Relaxed structures from a DFT study of self-trapped holes (a peroxide at charge +2) in amorphous In-Ga-Zn oxide (In:Ga:Zn = 2:3:1)

They can include metastable forms and reference structures, such as a clean host or a free molecule. Learned potentials proposed many of the starting structures, and made any amorphous part.

A periodic cell (Ga36In24O102Zn12, charge +2), relaxed in r2SCAN:
174
Lattice="13.1329 0 0 0 13.1329 0 0 0 13.1329" pbc="T T T"
O 9.536 3.79 0.145
O 3.861 1.975 0.287
O 12.49 9 0.343
Ga 5.062 9.292 0.315
Ga 9.951 1.973 0.428
In 7.399 3.687 0.503
In 7.56 7.152 0.496
Ga 3.957 12.274 0.501
O 10.29 11.443 0.649
O 0.301 13.125 0.654
O 11.788 5.26 0.818
Ga 7.107 0.006 0.876
Ga 12.757 1.643 0.929
O 3.663 5.128 0.972
In 8.246 10.309 1.019
Zn 2.75 6.805 1.136
In 12.634 7.153 1.109
O 8.23 1.494 1.155
O 6.611 8.881 1.337
O 4.885 10.928 1.319
O 1.99 10.563 1.364
O 0.903 2.841 1.584
O 9.283 6.673 1.618
O 3.899 8.358 1.632
Ga 10 4.906 1.656
O 11.098 1.436 1.892
O 5.811 3.155 1.854
Ga 4.388 1.595 2.011
O 3.274 13.122 1.991
O 1.04 6.075 2.129
O 6.178 6.325 2.079
O 7.558 11.841 2.193
In 1.252 12.286 2.347
O 5.936 0.621 2.413
O 8.281 4.224 2.433
Ga 10.865 11.322 2.374
Zn 12.901 4.477 2.534
Ga 2.943 9.616 2.605
In 4.63 4.659 2.789
O 12.591 10.941 2.751
Zn 5.479 7.965 2.866
O 9.56 9.97 2.859
Zn 9.952 7.977 3.022
O 11.032 4.511 3.139
O 11.917 7.869 3.054
In 7.265 2.252 3.172
O 3.52 2.72 3.209
In 5.592 11.741 3.205
O 1.558 8.568 3.341
Ga 1.713 2.384 3.39
In 7.617 5.871 3.58
Ga 13.018 9.36 3.608
O 1.066 0.707 3.745
Ga 10.486 1.144 3.668
Ga 1.721 6.741 3.722
O 10.129 12.436 3.689
O 3.452 6.172 3.824
O 4.036 10.326 3.858
O 0.849 3.822 4.045
O 9.006 2.067 4.176
Ga 8.821 11.09 4.246
O 5.883 4.96 4.419
O 8.74 7.419 4.388
O 1.555 11.044 4.481
O 7.021 10.766 4.602
O 5.692 7.977 4.778
O 4.54 12.681 4.814
O 11.47 2.088 4.929
In 10.173 3.835 4.902
O 6.14 2.388 4.996
Zn 12.065 7.195 5.088
O 0.699 6.356 5.157
O 0.478 11.735 5.215
O 8.342 4.772 5.426
O 12.397 9.126 5.35
Ga 3.392 11.327 5.387
Ga 1.305 0.308 5.63
In 4.451 1.427 5.601
In 4.639 6.265 5.585
Ga 6.022 9.562 5.641
Ga 1.034 4.614 5.653
O 2.416 1.819 5.766
O 11.088 5.764 5.847
O 9.803 10.743 5.851
Ga 6.74 3.881 5.963
Zn 9.24 6.49 6.024
In 11.886 10.91 6.233
O 4.399 10.13 6.449
O 2.619 4.5 6.577
O 12.96 0.576 6.665
Ga 11.815 2.12 6.754
Zn 8.908 9.368 6.773
O 2.497 12.317 6.775
O 0.008 3.592 6.923
O 5.679 5.057 6.948
O 3.505 7.197 7.046
O 10.439 3.514 7.137
O 7.037 9.424 7.178
O 7.474 2.689 7.399
Zn 1.951 2.769 7.423
O 9.493 7.744 7.435
Ga 3.635 8.92 7.572
O 4.735 1.319 7.696
In 11.883 5.138 7.728
O 0.485 6.383 7.991
O 1.874 9.305 7.991
Zn 1.512 11.192 8.07
Ga 8.942 3.475 8.22
O 12.605 11.438 8.182
In 2.579 5.721 8.28
O 11.309 1.298 8.362
O 8.312 5.182 8.483
Ga 12.86 0.258 8.551
Ga 6.239 1.914 8.586
O 1.341 1.433 8.814
Ga 0.801 8.031 8.759
In 6.262 5.527 8.857
Ga 6.592 9.044 8.925
In 3.423 0.328 9.01
Ga 9.024 6.828 8.97
O 4.741 8.944 9.071
O 10.802 5.978 9.228
O 2.404 3.808 9.327
O 5.846 3.534 9.444
O 7.184 7.361 9.375
O 4.318 5.85 9.634
O 12.48 8.757 9.587
O 2.044 12.033 9.75
O 7 0.702 9.843
O 4.7 11.935 9.805
O 9.238 2.78 9.911
O 1.942 7.053 10.014
Zn 12.166 10.738 10.016
Ga 4.134 3.711 10.091
O 7.532 10.192 10.056
Ga 1.076 2.76 10.19
O 12.463 3.473 10.165
Ga 11.443 7.376 10.232
O 12.444 0.14 10.41
In 11.111 1.812 10.399
O 9.706 7.946 10.361
O 4.104 1.775 10.453
In 3.913 7.83 10.632
Ga 3.452 11.004 10.82
Ga 8.035 1.79 10.896
Ga 8.947 9.461 11.015
O 10.35 10.724 11.048
In 6.365 11.781 11.013
O 2.574 9.418 11.093
Ga 1.106 6.426 11.529
O 12.374 6.502 11.537
O 0.015 10.983 11.707
In 0.964 12.942 11.71
O 9.556 1.04 11.836
O 1.409 1.933 11.781
O 5.069 10.171 11.824
O 4.136 4.151 11.851
Ga 5.036 1.699 12.027
O 1.136 4.677 12.049
Zn 9.653 12.269 12.038
O 6.761 2.438 12.057
In 12.126 4.385 12.085
O 2.821 12.059 12.252
O 4.786 7.385 12.435
O 7.801 11.916 12.581
O 11.718 2.343 12.661
Ga 4.944 5.549 12.734
O 6.797 5.45 12.651
O 8.599 8.856 12.718
In 1.27 9.634 12.727
Zn 11.533 10.401 12.711
O 5.52 0.004 12.779
O 1.54 7.495 12.948
In 2.417 3.409 13.092

A periodic cell (Ga36In24O102Zn12, charge +2), relaxed in HSE06:
174
Lattice="13.1329 0 0 0 13.1329 0 0 0 13.1329" pbc="T T T"
O 9.539 3.788 0.163
O 12.454 8.887 0.155
O 3.896 2.018 0.307
Ga 5.056 9.27 0.303
Ga 9.947 1.974 0.436
In 7.413 3.708 0.524
In 7.599 7.157 0.511
Ga 3.951 12.259 0.494
O 0.286 0.015 0.648
O 10.246 11.421 0.635
O 11.807 5.284 0.83
Ga 7.099 0.021 0.87
Ga 12.742 1.655 0.954
O 3.692 5.146 1
In 8.224 10.317 0.998
Zn 2.737 6.797 1.15
O 8.227 1.49 1.16
In 12.625 7.179 1.172
O 6.612 8.883 1.308
O 1.953 10.543 1.315
O 4.818 10.893 1.344
O 0.901 2.845 1.584
O 9.327 6.684 1.595
O 3.908 8.346 1.641
Ga 10.02 4.912 1.658
O 11.082 1.418 1.903
O 5.84 3.171 1.875
Ga 4.371 1.576 2.021
O 3.252 13.116 1.968
O 6.22 6.337 2.083
O 7.497 11.83 2.147
O 1.041 6.107 2.159
In 1.2 12.256 2.307
O 5.922 0.631 2.435
O 8.305 4.237 2.434
Ga 10.803 11.321 2.367
Zn 12.917 4.486 2.546
Ga 2.945 9.631 2.551
O 12.525 10.889 2.579
In 4.63 4.645 2.806
Zn 5.504 7.963 2.851
O 9.51 9.977 2.866
Zn 9.961 7.992 3.015
O 11.04 4.491 3.141
O 11.937 7.935 3.067
In 7.242 2.249 3.185
O 3.511 2.734 3.175
In 5.589 11.744 3.194
O 1.585 8.589 3.347
Ga 1.717 2.381 3.367
In 7.629 5.85 3.579
O 1.09 0.695 3.698
Ga 10.454 1.132 3.672
Ga 1.747 6.776 3.743
Ga 13.079 9.47 3.667
O 10.078 12.429 3.684
O 3.46 6.158 3.85
O 3.949 10.397 3.843
O 0.847 3.795 4.057
O 8.984 2.07 4.164
Ga 8.825 11.07 4.287
O 5.893 4.97 4.413
O 8.74 7.397 4.36
O 1.216 10.998 4.379
O 7.022 10.765 4.6
O 5.691 8.007 4.769
O 11.429 2.056 4.948
In 10.171 3.823 4.895
O 4.637 12.659 4.869
O 6.114 2.403 5.012
Zn 12.092 7.208 5.048
O 0.229 11.802 5.066
O 0.717 6.348 5.155
O 8.352 4.76 5.425
O 12.374 9.141 5.37
Ga 3.472 11.312 5.395
Ga 1.271 0.271 5.56
Ga 1.044 4.608 5.649
In 4.677 6.292 5.574
In 4.478 1.39 5.661
Ga 6.06 9.56 5.66
O 2.449 1.744 5.759
O 11.098 5.778 5.818
O 9.795 10.755 5.894
Ga 6.748 3.886 5.968
Zn 9.258 6.499 5.997
In 11.863 10.892 6.278
O 4.421 10.087 6.448
O 2.599 4.45 6.604
O 2.38 12.181 6.591
O 13.036 0.649 6.698
Ga 11.818 2.129 6.76
Zn 8.913 9.389 6.843
O 13.125 3.608 6.912
O 5.713 5.093 6.933
O 3.516 7.169 7.042
O 10.44 3.522 7.13
O 7.04 9.446 7.209
Zn 1.922 2.716 7.391
O 7.469 2.695 7.41
O 9.468 7.734 7.43
Ga 3.642 8.887 7.575
O 4.735 1.281 7.749
In 11.885 5.167 7.681
O 0.501 6.376 7.986
O 1.889 9.279 7.998
Zn 1.53 11.171 8.056
Ga 8.95 3.475 8.22
O 12.617 11.452 8.183
In 2.575 5.696 8.273
O 11.327 1.294 8.363
O 8.311 5.166 8.523
Ga 12.891 0.277 8.557
Ga 6.244 1.923 8.605
O 1.388 1.442 8.843
In 6.265 5.526 8.849
Ga 0.809 8.013 8.764
Ga 6.586 9.03 8.945
Ga 9.027 6.816 8.965
O 4.737 8.926 9.081
In 3.45 0.387 9.152
O 10.812 5.993 9.178
O 5.828 3.549 9.434
O 2.412 3.831 9.373
O 7.185 7.35 9.361
O 4.32 5.856 9.616
O 12.488 8.739 9.585
O 2.086 12.029 9.704
O 4.72 11.954 9.838
O 7.009 0.726 9.86
O 9.256 2.764 9.902
O 1.939 7.038 10.022
Zn 12.169 10.721 10.021
Ga 4.139 3.762 10.12
O 7.532 10.171 10.072
Ga 1.095 2.769 10.209
O 12.48 3.449 10.211
Ga 11.448 7.357 10.226
O 12.48 0.171 10.41
In 11.125 1.817 10.394
O 9.712 7.929 10.358
O 4.133 1.823 10.513
In 3.889 7.808 10.625
Ga 3.463 11.005 10.828
Ga 8.057 1.798 10.907
Ga 8.964 9.447 11.015
O 10.351 10.721 11.034
In 6.376 11.765 11.019
O 2.587 9.422 11.094
Ga 1.101 6.409 11.539
O 12.384 6.435 11.48
O 0.015 11 11.715
In 0.956 12.955 11.736
O 9.576 1.044 11.836
O 1.442 1.93 11.789
O 5.064 10.209 11.849
O 4.142 4.21 11.872
Zn 9.646 12.266 12.022
Ga 5.076 1.716 12.067
O 6.793 2.457 12.073
In 12.154 4.373 12.118
O 1.149 4.672 12.091
O 2.832 12.105 12.222
O 4.787 7.409 12.419
O 7.794 11.933 12.56
O 11.718 2.356 12.691
O 6.811 5.472 12.682
O 8.6 8.863 12.717
In 1.24 9.595 12.686
Zn 11.532 10.405 12.735
O 5.52 0.014 12.813
Ga 4.963 5.583 12.771
O 1.567 7.485 12.936
In 2.439 3.409 13.09

A periodic cell (Ga36In24O102Zn12), relaxed in r2SCAN:
174
Lattice="13.1329 0 0 0 13.1329 0 0 0 13.1329" pbc="T T T"
In 2.396 3.436 0.007
O 12.542 8.818 0.133
O 9.503 3.804 0.194
O 3.881 2.031 0.301
Ga 5.034 9.318 0.344
Ga 9.941 1.988 0.434
In 7.501 7.184 0.546
Ga 3.955 12.26 0.456
O 0.283 0.061 0.614
In 7.392 3.714 0.55
O 10.348 11.378 0.685
O 11.671 5.383 0.788
Ga 7.117 0.011 0.869
Ga 12.748 1.715 0.913
O 3.636 5.178 1.016
In 8.279 10.304 1.022
O 8.227 1.502 1.156
Zn 2.701 6.852 1.2
O 2.157 10.598 1.194
O 4.972 11.001 1.278
O 0.775 3.031 1.414
In 12.478 7.234 1.365
O 6.6 8.922 1.365
Ga 9.989 4.919 1.703
O 3.835 8.426 1.651
O 9.123 6.651 1.807
O 3.282 0.011 1.931
O 11.096 1.427 1.874
O 5.808 3.166 1.878
Ga 4.386 1.591 2.013
O 6.112 6.358 2.132
O 1.012 6.177 2.16
O 7.63 11.869 2.184
In 1.288 12.307 2.218
O 5.949 0.624 2.411
Ga 10.959 11.218 2.428
O 8.264 4.225 2.512
Zn 12.985 4.41 2.538
O 12.709 10.839 2.599
Ga 2.911 9.741 2.702
In 4.594 4.657 2.81
Zn 5.363 8.023 2.897
O 9.549 9.94 2.85
O 11.086 4.391 3.099
In 7.273 2.253 3.183
O 3.527 2.71 3.208
O 11.695 7.711 3.18
Zn 9.837 7.986 3.179
In 5.694 11.714 3.169
O 1.551 8.664 3.497
In 7.568 5.926 3.625
O 0.962 0.659 3.717
Ga 10.512 1.074 3.65
O 10.148 12.377 3.669
Ga 1.705 6.851 3.771
O 4.418 10.09 3.828
Ga 1.888 2.248 3.921
O 3.411 6.162 3.862
O 2.006 11.089 3.92
O 0.902 3.756 4.09
O 9.03 2.003 4.16
Ga 0.31 10.053 4.19
Ga 8.821 11.077 4.226
O 5.87 4.897 4.435
O 8.64 7.503 4.622
O 7.039 10.718 4.572
O 5.743 7.846 4.791
O 4.619 12.594 4.795
In 10.196 3.768 4.866
O 11.473 1.994 4.954
O 6.167 2.319 5.024
Zn 12.086 7.23 5.038
O 0.711 6.354 5.185
Ga 3.408 11.259 5.221
O 12.842 11.655 5.17
O 8.347 4.712 5.4
Ga 0.952 13.014 5.448
O 12.519 9.075 5.53
Ga 5.87 9.541 5.507
O 2.479 1.688 5.647
In 4.632 6.222 5.598
In 4.515 1.303 5.656
Ga 1.02 4.636 5.671
O 11.128 5.707 5.798
O 9.634 10.53 5.829
Ga 6.732 3.84 5.965
Zn 9.284 6.307 6.111
Zn 8.625 8.931 6.279
O 4.29 10.081 6.406
In 11.596 10.699 6.462
O 2.255 12.087 6.471
O 2.572 4.374 6.624
O 0.103 0.806 6.778
Ga 11.822 2.102 6.769
O 13.102 3.599 6.913
O 5.676 5.015 6.958
O 10.419 3.479 7.13
O 3.494 7.143 7.063
O 6.899 9.307 7.063
Zn 1.789 2.562 7.278
O 7.458 2.665 7.424
O 9.524 7.7 7.4
Ga 3.621 8.877 7.588
O 4.728 1.277 7.746
In 11.864 5.136 7.717
O 0.469 6.346 7.984
O 1.857 9.269 7.96
Zn 1.481 11.152 7.994
Ga 8.933 3.458 8.226
O 12.571 11.455 8.242
In 2.563 5.665 8.285
O 11.331 1.252 8.361
O 8.324 5.181 8.441
Ga 12.92 0.261 8.581
Ga 6.217 1.93 8.638
Ga 0.79 8.003 8.724
In 6.276 5.55 8.844
O 1.416 1.49 8.904
Ga 9.038 6.844 8.948
Ga 6.597 9.047 8.851
O 4.743 8.933 9.073
In 3.413 0.43 9.174
O 10.788 5.973 9.221
O 7.209 7.374 9.34
O 2.439 3.887 9.44
O 5.87 3.569 9.469
O 12.473 8.757 9.545
O 2.047 12.035 9.639
O 4.354 5.871 9.658
O 4.724 11.975 9.79
O 7.009 0.715 9.867
O 9.252 2.774 9.917
O 1.958 7.052 9.958
O 7.514 10.174 10.046
Ga 4.168 3.817 10.15
Zn 12.196 10.731 10.061
Ga 1.108 2.859 10.243
O 12.467 3.493 10.172
Ga 11.451 7.376 10.218
O 12.468 0.16 10.429
In 11.139 1.829 10.408
O 9.714 7.947 10.357
O 4.173 1.857 10.496
In 3.89 7.846 10.669
Ga 3.458 11.029 10.763
Ga 8.056 1.787 10.921
O 2.556 9.469 10.98
Ga 8.944 9.456 11.013
In 6.367 11.775 11.028
O 10.368 10.7 11.082
Ga 1.131 6.423 11.5
O 12.42 6.472 11.451
O 0.054 10.986 11.745
In 0.966 12.973 11.724
O 9.562 1.017 11.846
O 1.435 1.949 11.789
O 5.023 10.213 11.841
O 4.161 4.212 11.915
O 1.148 4.669 12.003
Ga 5.075 1.75 12.074
O 6.798 2.485 12.069
In 12.142 4.425 12.127
O 2.895 12.214 12.126
Zn 9.702 12.247 12.09
O 4.89 7.452 12.441
O 11.67 2.377 12.629
O 7.826 11.899 12.583
O 6.789 5.472 12.709
O 8.591 8.835 12.72
In 1.326 9.566 12.693
O 5.559 0.04 12.767
Ga 4.933 5.615 12.805
O 1.844 7.498 12.766
Zn 11.595 10.353 12.763

A periodic cell (Ga36In24O102Zn12), relaxed in HSE06:
174
Lattice="13.1329 0 0 0 13.1329 0 0 0 13.1329" pbc="T T T"
In 2.399 3.427 0.005
O 12.538 8.812 0.147
O 9.494 3.794 0.208
O 3.902 2.053 0.298
Ga 5.021 9.323 0.348
Ga 9.933 1.983 0.437
Ga 3.962 12.28 0.446
O 0.289 0.075 0.63
In 7.395 3.724 0.552
In 7.508 7.188 0.56
O 10.337 11.357 0.683
O 11.664 5.397 0.776
Ga 7.109 0.016 0.867
Ga 12.733 1.719 0.923
O 3.655 5.187 1.019
In 8.269 10.307 1.014
O 8.22 1.496 1.151
Zn 2.699 6.849 1.183
O 2.123 10.591 1.2
O 6.595 8.928 1.341
O 4.94 11.004 1.285
O 0.752 3.051 1.381
In 12.48 7.228 1.369
Ga 9.996 4.918 1.697
O 3.832 8.431 1.651
O 9.129 6.646 1.789
O 3.275 0.028 1.911
O 11.084 1.416 1.878
O 5.824 3.181 1.882
Ga 4.386 1.599 2.008
O 6.131 6.379 2.147
O 1.011 6.191 2.174
O 7.595 11.86 2.157
In 1.295 12.314 2.219
O 5.942 0.633 2.418
Ga 10.94 11.215 2.426
O 8.268 4.229 2.509
Zn 13.001 4.404 2.559
O 12.69 10.857 2.607
Ga 2.903 9.746 2.694
In 4.599 4.663 2.81
Zn 5.364 8.03 2.898
O 9.528 9.946 2.853
O 11.086 4.381 3.095
In 7.261 2.259 3.181
O 3.52 2.736 3.167
O 11.68 7.714 3.166
Zn 9.82 7.984 3.163
In 5.687 11.718 3.162
O 1.558 8.67 3.51
Ga 10.49 1.068 3.649
In 7.573 5.908 3.616
O 1.004 0.659 3.732
O 10.12 12.373 3.661
Ga 1.722 6.859 3.775
O 4.401 10.112 3.819
O 3.421 6.162 3.874
O 1.991 11.094 3.913
Ga 1.934 2.243 3.953
O 9.015 2.008 4.14
O 0.917 3.731 4.103
Ga 0.304 10.064 4.178
Ga 8.823 11.068 4.244
O 5.873 4.908 4.429
O 8.62 7.49 4.598
O 7.037 10.739 4.577
O 5.725 7.882 4.799
O 4.628 12.585 4.799
In 10.189 3.758 4.854
O 11.438 1.979 4.964
O 6.162 2.331 5.026
Zn 12.106 7.238 5.011
O 0.715 6.34 5.17
Ga 3.403 11.257 5.205
O 12.814 11.669 5.16
O 8.354 4.702 5.395
Ga 0.935 12.999 5.443
O 12.521 9.095 5.522
Ga 5.871 9.566 5.518
In 4.656 6.245 5.592
In 4.562 1.266 5.695
O 2.552 1.706 5.655
Ga 1.03 4.63 5.67
O 11.128 5.717 5.775
O 9.648 10.536 5.844
Ga 6.74 3.846 5.964
Zn 9.291 6.321 6.07
Zn 8.626 8.958 6.327
O 4.276 10.075 6.397
O 2.238 12.071 6.445
In 11.608 10.705 6.462
O 2.554 4.366 6.65
O 0.13 0.832 6.773
Ga 11.823 2.113 6.767
O 13.089 3.61 6.902
O 5.709 5.049 6.94
O 10.418 3.488 7.123
O 3.498 7.13 7.06
O 6.895 9.348 7.077
Zn 1.783 2.544 7.265
O 7.46 2.671 7.429
O 9.492 7.679 7.397
Ga 3.617 8.864 7.578
In 11.865 5.161 7.672
O 4.755 1.236 7.768
O 0.476 6.348 7.98
O 1.86 9.258 7.968
Zn 1.501 11.147 7.991
Ga 8.941 3.454 8.229
O 12.578 11.463 8.234
In 2.559 5.66 8.287
O 11.354 1.259 8.358
O 8.312 5.155 8.507
Ga 12.937 0.272 8.577
Ga 6.231 1.929 8.647
Ga 0.79 7.996 8.728
In 6.266 5.542 8.841
O 1.439 1.481 8.903
Ga 9.027 6.824 8.946
Ga 6.587 9.041 8.855
O 4.734 8.923 9.067
In 3.437 0.425 9.204
O 10.796 5.977 9.176
O 7.195 7.366 9.313
O 5.842 3.569 9.447
O 2.431 3.897 9.46
O 12.466 8.738 9.544
O 4.346 5.872 9.645
O 2.08 12.028 9.626
O 4.736 11.973 9.821
O 7.02 0.726 9.874
O 9.271 2.745 9.908
O 1.952 7.049 9.964
O 7.511 10.152 10.057
Zn 12.198 10.717 10.054
Ga 1.118 2.837 10.241
O 12.485 3.467 10.214
Ga 4.158 3.82 10.154
Ga 11.445 7.351 10.207
O 12.493 0.177 10.425
In 11.152 1.828 10.409
O 9.707 7.918 10.358
O 4.178 1.86 10.506
In 3.878 7.84 10.654
Ga 3.455 11.028 10.776
Ga 8.073 1.782 10.927
Ga 8.945 9.432 11.013
O 2.565 9.465 11.008
In 6.37 11.749 11.038
O 10.362 10.682 11.075
O 12.418 6.442 11.427
Ga 1.123 6.425 11.504
O 0.049 10.986 11.744
In 0.957 12.974 11.746
O 9.573 1.009 11.847
O 1.45 1.941 11.791
O 4.166 4.218 11.914
O 5.022 10.224 11.857
O 1.163 4.682 12.034
Ga 5.093 1.765 12.073
O 6.814 2.496 12.066
O 2.881 12.212 12.133
Zn 9.692 12.232 12.087
In 12.181 4.407 12.154
O 4.853 7.447 12.424
O 11.661 2.378 12.642
O 7.817 11.899 12.574
O 6.786 5.486 12.736
O 8.589 8.837 12.725
In 1.312 9.566 12.698
O 5.559 0.052 12.775
Ga 4.933 5.62 12.799
O 1.803 7.504 12.778
Zn 11.582 10.331 12.753

A periodic cell (Ga36In24O102Zn12, charge +1, net moment 1 μB), relaxed in r2SCAN:
174
Lattice="13.1329 0 0 0 13.1329 0 0 0 13.1329" pbc="T T T"
In 2.34 3.402 0.066
O 9.552 3.82 0.191
O 3.817 1.966 0.322
Ga 9.954 1.991 0.443
O 12.479 9.007 0.418
Ga 5.052 9.578 0.414
Ga 3.956 12.519 0.443
In 7.447 3.741 0.522
In 7.508 7.237 0.595
O 10.327 11.457 0.655
O 0.272 13.131 0.659
Ga 7.091 0.058 0.849
O 11.644 5.417 0.761
O 3.646 5.137 0.942
Zn 3.047 6.983 0.851
Ga 12.743 1.658 0.955
In 8.292 10.361 1
O 8.22 1.545 1.138
In 12.684 7.166 1.22
O 2.079 10.607 1.243
O 6.598 9.021 1.343
O 4.962 11.219 1.256
O 0.783 2.948 1.502
O 3.892 8.564 1.573
Ga 9.994 4.967 1.7
O 5.811 3.211 1.815
O 9.175 6.725 1.832
O 11.086 1.422 1.904
O 3.269 0.085 2.003
Ga 4.395 1.661 2.052
O 0.961 5.951 2.162
O 6.147 6.468 2.158
O 7.609 11.914 2.152
In 1.311 12.291 2.302
O 5.952 0.684 2.429
Ga 10.898 11.315 2.392
O 8.261 4.299 2.484
Zn 12.953 4.364 2.587
Ga 2.894 9.771 2.72
In 4.655 4.734 2.757
O 9.566 9.969 2.829
O 12.615 10.961 2.846
Zn 5.387 8.149 2.916
O 11.071 4.479 3.126
Zn 9.976 8.032 3.144
In 7.277 2.307 3.161
O 3.559 2.789 3.249
O 11.929 7.909 3.168
In 5.702 11.764 3.182
O 1.552 8.521 3.259
Ga 1.747 6.697 3.633
O 0.997 0.704 3.699
Ga 10.502 1.096 3.689
In 7.608 6.011 3.651
Ga 13.082 9.386 3.696
O 10.069 12.423 3.654
O 3.492 6.201 3.815
O 4.504 10.027 3.76
Ga 1.898 2.302 3.868
O 2.041 11.039 3.936
O 9.027 2.068 4.151
O 0.871 3.751 4.151
Ga 8.832 11.076 4.24
O 5.925 4.917 4.403
O 8.796 7.532 4.611
O 7.054 10.752 4.574
O 5.85 7.842 4.807
O 4.605 12.567 4.818
In 10.197 3.796 4.876
O 11.469 2.041 4.964
O 6.158 2.335 5.001
O 0.795 6.385 5.157
Zn 12.152 7.205 5.161
Ga 3.378 11.232 5.218
O 12.544 12.255 5.237
O 8.367 4.755 5.414
Ga 1.117 0.026 5.451
O 12.552 9.14 5.471
Ga 5.905 9.555 5.503
In 4.521 1.3 5.634
O 2.447 1.648 5.646
In 4.677 6.245 5.572
Ga 1.002 4.659 5.709
O 9.692 10.52 5.805
Ga 6.745 3.851 5.938
O 11.19 5.714 5.862
Zn 9.332 6.324 6.132
Zn 8.673 8.947 6.301
O 4.282 10.046 6.361
In 11.663 10.775 6.371
O 2.222 12.053 6.484
O 2.573 4.362 6.628
O 0.066 0.76 6.777
Ga 11.808 2.107 6.777
O 5.67 5.007 6.931
O 13.116 3.58 6.955
O 10.421 3.49 7.144
O 3.517 7.121 7.057
O 6.933 9.347 7.061
Zn 1.836 2.6 7.316
O 7.464 2.653 7.389
O 9.521 7.697 7.437
Ga 3.612 8.861 7.557
O 4.718 1.238 7.721
In 11.875 5.083 7.803
O 0.482 6.336 7.988
O 1.865 9.24 8.007
Zn 1.48 11.123 8.023
Ga 8.918 3.454 8.217
O 12.574 11.437 8.215
In 2.572 5.659 8.282
O 11.33 1.247 8.363
O 8.304 5.171 8.457
Ga 12.903 0.237 8.597
Ga 6.223 1.893 8.594
In 6.257 5.527 8.822
Ga 0.786 7.981 8.767
Ga 6.601 9.055 8.837
O 1.395 1.455 8.883
Ga 9.007 6.831 8.969
O 4.738 8.93 9.041
In 3.41 0.371 9.164
O 10.766 5.952 9.255
O 7.168 7.366 9.337
O 5.852 3.532 9.406
O 2.401 3.855 9.415
O 12.457 8.735 9.559
O 4.33 5.804 9.654
O 2.035 11.993 9.67
O 7.021 0.701 9.843
O 4.697 11.919 9.794
O 9.25 2.771 9.901
O 1.949 7.039 10.015
O 7.5 10.184 10.035
Zn 12.17 10.709 10.028
Ga 4.144 3.74 10.07
Ga 1.088 2.819 10.246
O 12.455 3.492 10.176
Ga 11.418 7.367 10.233
O 12.451 0.15 10.437
In 11.123 1.823 10.409
O 9.682 7.936 10.373
O 4.163 1.805 10.454
In 3.908 7.845 10.612
Ga 3.445 11.002 10.822
Ga 8.046 1.796 10.903
Ga 8.911 9.457 11.006
In 6.365 11.828 10.993
O 2.564 9.425 11.109
O 10.339 10.704 11.06
Ga 1.11 6.413 11.535
O 12.397 6.487 11.48
O 0.016 10.964 11.712
O 9.557 1.042 11.839
O 1.413 1.928 11.8
O 5.065 10.171 11.819
In 0.936 12.948 11.752
O 4.287 3.964 11.882
O 6.818 2.555 12.03
O 1.149 4.654 12.02
Zn 9.671 12.273 12.037
Ga 5.046 1.925 12.065
In 12.111 4.408 12.136
O 2.875 12.207 12.161
O 4.537 7.21 12.433
O 7.804 11.934 12.554
O 5.568 0.162 12.725
O 11.694 2.35 12.656
Ga 4.97 5.447 12.69
O 6.817 5.525 12.713
O 8.599 8.86 12.728
Zn 11.524 10.363 12.71
In 1.257 9.605 12.757
O 1.485 7.468 12.987
